Relaxed structures from a DFT study of these cases:
- In on Sc's site in Al3Sc (Pm-3m)
- In on Al's site in Al3Sc (Pm-3m)

They can include metastable forms and reference structures, such as a clean host or a free molecule. Learned potentials proposed many of the starting structures, and made any amorphous part.

A periodic cell (Al162InSc53), relaxed in r2SCAN:
216
Lattice="12.2612 0 12.2612 0 12.2612 12.2612 -12.2612 0 12.2612" pbc="T T T"
In 0 0 0
Al -2.06 0 2.06
Al 2.06 0 2.06
Al 0 2.06 2.06
Sc -4.101 0 4.101
Sc 0 0 4.11
Sc 4.101 0 4.101
Al -2.04 2.04 4.091
Al 2.04 2.04 4.091
Sc 0 4.101 4.101
Al -6.131 0 6.131
Al -2.047 0 6.132
Al 2.047 0 6.132
Al 6.131 0 6.131
Al -4.087 2.046 6.134
Al 0 2.047 6.132
Al 4.087 2.046 6.134
Al -2.046 4.087 6.134
Al 2.046 4.087 6.134
Al 0 6.131 6.131
Sc -8.16 0 8.16
Sc -4.087 0 8.174
Sc 0 0 8.17
Sc 4.087 0 8.174
Sc 8.16 0 8.16
Al -6.128 2.046 8.174
Al -2.044 2.044 8.175
Al 2.044 2.044 8.175
Al 6.128 2.046 8.174
Sc -4.088 4.088 8.173
Sc 0 4.087 8.174
Sc 4.088 4.088 8.173
Al -2.046 6.128 8.174
Al 2.046 6.128 8.174
Sc 0 8.16 8.16
Al -10.201 0 10.201
Al -6.129 0 10.215
Al -2.043 0 10.218
Al 2.043 0 10.218
Al 6.129 0 10.215
Al 10.201 0 10.201
Al -8.17 2.04 10.222
Al -4.086 2.044 10.217
Al 0 2.043 10.218
Al 4.086 2.044 10.217
Al 8.17 2.04 10.222
Al -6.128 4.087 10.215
Al -2.044 4.086 10.217
Al 2.044 4.086 10.217
Al 6.128 4.087 10.215
Al -4.087 6.128 10.215
Al 0 6.129 10.215
Al 4.087 6.128 10.215
Al -2.04 8.17 10.222
Al 2.04 8.17 10.222
Al 0 10.201 10.201
Sc -8.152 0 12.261
Sc -4.091 0 12.261
Sc 0 0 12.261
Sc 4.091 0 12.261
Sc 8.152 0 12.261
Al -6.129 2.047 12.261
Al -2.043 2.043 12.261
Al 2.043 2.043 12.261
Al 6.129 2.047 12.261
Al -10.201 2.06 12.261
Al 10.201 2.06 12.261
Sc -8.16 4.101 12.261
Sc -4.087 4.087 12.261
Sc 0 4.091 12.261
Sc 4.087 4.087 12.261
Sc 8.16 4.101 12.261
Al -6.131 6.131 12.261
Al -2.047 6.129 12.261
Al 2.047 6.129 12.261
Al 6.131 6.131 12.261
Sc -4.101 8.16 12.261
Sc 0 8.152 12.261
Sc 4.101 8.16 12.261
Al -2.06 10.201 12.261
Al 2.06 10.201 12.261
Al -6.129 0 14.308
Al -2.043 0 14.304
Al 2.043 0 14.304
Al 6.129 0 14.308
Al -8.17 2.04 14.301
Al -4.086 2.044 14.306
Al 0 2.043 14.304
Al 4.086 2.044 14.306
Al 8.17 2.04 14.301
Al -6.128 4.087 14.307
Al -2.044 4.086 14.306
Al 2.044 4.086 14.306
Al 6.128 4.087 14.307
Al -8.174 6.134 14.307
Al -4.087 6.128 14.307
Al 0 6.129 14.308
Al 4.087 6.128 14.307
Al 8.174 6.134 14.307
Al -6.134 8.174 14.307
Al -2.04 8.17 14.301
Al 2.04 8.17 14.301
Al 6.134 8.174 14.307
Al 0 10.201 14.321
Sc -4.087 0 16.348
Sc 4.087 0 16.348
Al -6.128 2.046 16.348
Al -2.044 2.044 16.347
Al 2.044 2.044 16.347
Al 6.128 2.046 16.348
Sc -8.18 4.081 16.342
Sc -4.088 4.088 16.349
Sc 0 4.087 16.348
Sc 4.088 4.088 16.349
Sc 8.18 4.081 16.342
Al -10.215 6.134 16.348
Al -6.131 6.131 16.347
Al -2.046 6.128 16.348
Al 2.046 6.128 16.348
Al 6.131 6.131 16.347
Al 10.215 6.134 16.348
Sc -8.173 8.173 16.349
Sc -4.081 8.18 16.342
Sc 4.081 8.18 16.342
Sc 8.173 8.173 16.349
Al -6.134 10.215 16.348
Al 6.134 10.215 16.348
Sc 0 0 16.352
Sc 0 8.16 16.363
Al -2.04 10.222 16.353
Al 2.04 10.222 16.353
Al -2.047 0 18.39
Al 2.047 0 18.39
Al -4.087 2.046 18.389
Al 0 2.047 18.39
Al 4.087 2.046 18.389
Al -6.131 4.086 18.392
Al -2.046 4.087 18.389
Al 2.046 4.087 18.389
Al 6.131 4.086 18.392
Al -8.175 6.131 18.392
Al -4.086 6.131 18.392
Al 0 6.131 18.392
Al 4.086 6.131 18.392
Al 8.175 6.131 18.392
Al -10.215 8.174 18.389
Al -6.131 8.175 18.392
Al -2.046 8.174 18.395
Al 2.046 8.174 18.395
Al 6.131 8.175 18.392
Al 10.215 8.174 18.389
Al -8.174 10.215 18.389
Al -4.087 10.215 18.395
Al 0 10.215 18.393
Al 4.087 10.215 18.395
Al 8.174 10.215 18.389
Sc 0 0 20.413
Al -2.04 2.04 20.431
Al 2.04 2.04 20.431
Sc -4.081 4.081 20.442
Sc 0 4.101 20.421
Sc 4.081 4.081 20.442
Al -6.131 6.131 20.437
Al -2.046 6.134 20.435
Al 2.046 6.134 20.435
Al 6.131 6.131 20.437
Sc -8.18 8.18 20.442
Sc -4.088 8.173 20.435
Sc 0 8.174 20.436
Sc 4.088 8.173 20.435
Sc 8.18 8.18 20.442
Al -6.128 10.215 20.435
Al -2.044 10.217 20.437
Al 2.044 10.217 20.437
Al 6.128 10.215 20.435
Al 0 2.06 22.463
Al -2.04 4.091 22.483
Al 2.04 4.091 22.483
Al -4.087 6.134 22.476
Al 0 6.132 22.476
Al 4.087 6.134 22.476
Al -6.128 8.174 22.476
Al -2.044 8.175 22.478
Al 2.044 8.175 22.478
Al 6.128 8.174 22.476
Al -8.17 10.222 22.483
Al -4.086 10.217 22.478
Al 0 10.218 22.479
Al 4.086 10.217 22.478
Al 8.17 10.222 22.483
Sc 0 4.11 24.522
Al -2.047 6.132 24.522
Al 2.047 6.132 24.522
Sc -4.087 8.174 24.522
Sc 0 8.17 24.522
Sc 4.087 8.174 24.522
Al -6.129 10.215 24.522
Al -2.043 10.218 24.522
Al 2.043 10.218 24.522
Al 6.129 10.215 24.522
Al -2.04 4.091 26.562
Al 2.04 4.091 26.562
Al 0 6.132 26.569
Al -2.044 8.175 26.567
Al 2.044 8.175 26.567
Al -8.17 10.222 26.562
Al -4.086 10.217 26.567
Al 0 10.218 26.566
Al 4.086 10.217 26.567
Al 8.17 10.222 26.562
Sc 0 8.174 28.609
Al -2.044 10.217 28.608
Al 2.044 10.217 28.608
Al 0 10.215 30.652
Al -2.04 10.222 32.692
Al 2.04 10.222 32.692

A periodic cell (Al161InSc54), relaxed in r2SCAN:
216
Lattice="12.2612 0 12.2612 0 12.2612 12.2612 -12.2612 0 12.2612" pbc="T T T"
In 0 2.044 2.044
Al -2.072 2.044 4.136
Al 2.072 2.044 4.136
Sc 0 4.114 4.114
Al -6.132 -0.001 6.131
Al 6.132 -0.001 6.131
Al -4.095 2.044 6.138
Al 0 2.044 6.137
Al 4.095 2.044 6.138
Al -2.047 4.093 6.139
Al 2.047 4.093 6.139
Al 0 6.138 6.138
Sc -8.172 -0.001 8.171
Sc -4.089 -0.001 8.177
Sc 4.089 -0.001 8.177
Sc 8.172 -0.001 8.171
Al -6.131 2.044 8.174
Al -2.044 2.044 8.176
Al 2.044 2.044 8.176
Al 6.131 2.044 8.174
Sc -4.089 4.088 8.177
Sc 0 4.089 8.176
Sc 4.089 4.088 8.177
Al -2.045 6.132 8.178
Al 2.045 6.132 8.178
Sc 0 8.174 8.174
Al -6.13 -0.001 10.217
Al -2.044 0.001 10.219
Al 2.044 0.001 10.219
Al 6.13 -0.001 10.217
Al -8.166 2.044 10.21
Al -4.087 2.044 10.219
Al 0 2.044 10.219
Al 4.087 2.044 10.219
Al 8.166 2.044 10.21
Al -6.13 4.088 10.217
Al -2.044 4.086 10.219
Al 2.044 4.086 10.219
Al 6.13 4.088 10.217
Al -4.087 6.13 10.218
Al 0 6.13 10.219
Al 4.087 6.13 10.218
Al -2.045 8.17 10.216
Al 2.045 8.17 10.216
Al 0 10.21 10.21
Sc 0 12.234 12.234
Sc -4.087 0 12.261
Sc 0 0 12.262
Sc 4.087 0 12.261
Al -6.13 2.044 12.263
Al -2.043 2.044 12.262
Al 2.043 2.044 12.262
Al 6.13 2.044 12.263
Sc -4.087 4.087 12.261
Sc 0 4.087 12.262
Sc 4.087 4.087 12.261
Al -6.13 6.131 12.261
Al -2.044 6.129 12.262
Al 2.044 6.129 12.262
Al 6.13 6.131 12.261
Sc -4.089 8.171 12.26
Sc 0 8.172 12.26
Sc 4.089 8.171 12.26
Al -2.047 10.209 12.256
Al 2.047 10.209 12.256
Al -6.13 0.002 14.305
Al -2.043 0 14.305
Al 2.043 0 14.305
Al 6.13 0.002 14.305
Al -8.181 2.044 14.305
Al -4.086 2.044 14.305
Al 0 2.044 14.305
Al 4.086 2.044 14.305
Al 8.181 2.044 14.305
Al -6.13 4.085 14.305
Al -2.043 4.087 14.305
Al 2.043 4.087 14.305
Al 6.13 4.085 14.305
Al -8.166 6.138 14.305
Al -4.087 6.129 14.305
Al 0 6.13 14.305
Al 4.087 6.129 14.305
Al 8.166 6.138 14.305
Al -6.131 8.174 14.305
Al -2.044 8.173 14.305
Al 2.044 8.173 14.305
Al 6.131 8.174 14.305
Al -4.095 10.21 14.305
Al 0 10.211 14.305
Al 4.095 10.21 14.305
Al -2.072 12.212 14.305
Al 2.072 12.212 14.305
Sc -4.087 0 16.348
Sc 0 0 16.348
Sc 4.087 0 16.348
Al -6.13 2.044 16.346
Al -2.043 2.044 16.348
Al 2.043 2.044 16.348
Al 6.13 2.044 16.346
Sc -4.087 4.087 16.348
Sc 0 4.087 16.348
Sc 4.087 4.087 16.348
Al -6.13 6.131 16.349
Al -2.044 6.129 16.348
Al 2.044 6.129 16.348
Al 6.13 6.131 16.349
Sc -8.172 8.177 16.35
Sc -4.089 8.171 16.35
Sc 0 8.172 16.35
Sc 4.089 8.171 16.35
Sc 8.172 8.177 16.35
Al -6.132 10.217 16.349
Al 6.132 10.217 16.349
Sc -8.17 4.09 16.352
Sc 8.17 4.09 16.352
Al -10.214 6.139 16.354
Al 10.214 6.139 16.354
Al -2.047 10.209 16.354
Al 2.047 10.209 16.354
Sc 0 12.234 16.375
Sc -4.091 12.258 16.352
Sc 4.091 12.258 16.352
Al -2.044 0.001 18.39
Al 2.044 0.001 18.39
Al -4.087 2.044 18.391
Al 0 2.044 18.391
Al 4.087 2.044 18.391
Al -6.13 4.088 18.392
Al -2.044 4.086 18.39
Al 2.044 4.086 18.39
Al 6.13 4.088 18.392
Al -8.172 6.133 18.394
Al -4.087 6.13 18.392
Al 0 6.13 18.391
Al 4.087 6.13 18.392
Al 8.172 6.133 18.394
Al -10.216 8.178 18.393
Al -6.131 8.174 18.392
Al -2.045 8.17 18.393
Al 2.045 8.17 18.393
Al 6.131 8.174 18.392
Al 10.216 8.178 18.393
Al -8.175 10.218 18.392
Al -4.089 10.216 18.394
Al 0 10.21 18.4
Al 4.089 10.216 18.394
Al 8.175 10.218 18.392
Al -2.047 12.256 18.4
Al 2.047 12.256 18.4
Al -2.044 2.044 20.434
Al 2.044 2.044 20.434
Sc -4.089 4.088 20.432
Sc 0 4.089 20.433
Sc 4.089 4.088 20.432
Al -6.131 6.131 20.435
Al -2.045 6.132 20.431
Al 2.045 6.132 20.431
Al 6.131 6.131 20.435
Sc -8.172 8.174 20.435
Sc -4.089 8.174 20.435
Sc 0 8.174 20.435
Sc 4.089 8.174 20.435
Sc 8.172 8.174 20.435
Al -10.216 10.216 20.431
Al -6.131 10.217 20.435
Al -2.045 10.216 20.439
Al 2.045 10.216 20.439
Al 6.131 10.217 20.435
Al 10.216 10.216 20.431
Sc 0 12.26 20.438
Al 0 2.044 22.472
Al -2.047 4.093 22.47
Al 2.047 4.093 22.47
Al -4.089 6.133 22.477
Al 0 6.138 22.471
Al 4.089 6.133 22.477
Al -6.131 8.174 22.478
Al -2.045 8.178 22.477
Al 2.045 8.178 22.477
Al 6.131 8.174 22.478
Al -8.172 10.216 22.477
Al -4.087 10.218 22.479
Al 0 10.219 22.48
Al 4.087 10.218 22.479
Al 8.172 10.216 22.477
Al -10.214 12.256 22.47
Al 10.214 12.256 22.47
Al -2.072 2.044 24.473
Al 2.072 2.044 24.473
Sc -4.091 4.09 24.519
Sc 0 4.114 24.496
Sc 4.091 4.09 24.519
Al -2.047 6.139 24.517
Al 2.047 6.139 24.517
Sc -4.089 8.177 24.521
Sc 0 8.176 24.521
Sc 4.089 8.177 24.521
Al -6.13 10.217 24.522
Al -2.044 10.219 24.523
Al 2.044 10.219 24.523
Al 6.13 10.217 24.522
Sc -8.17 12.258 24.519
Sc 8.17 12.258 24.519
Al -2.072 4.136 26.566
Al 2.072 4.136 26.566
Al 0 6.137 26.566
Al -2.044 8.176 26.566
Al 2.044 8.176 26.566
Al -4.087 10.219 26.566
Al 0 10.219 26.566
Al 4.087 10.219 26.566
Sc 0 8.176 28.611
Al -2.044 10.219 28.609
Al 2.044 10.219 28.609
Al 0 10.219 30.652
Sc 0 12.26 32.694
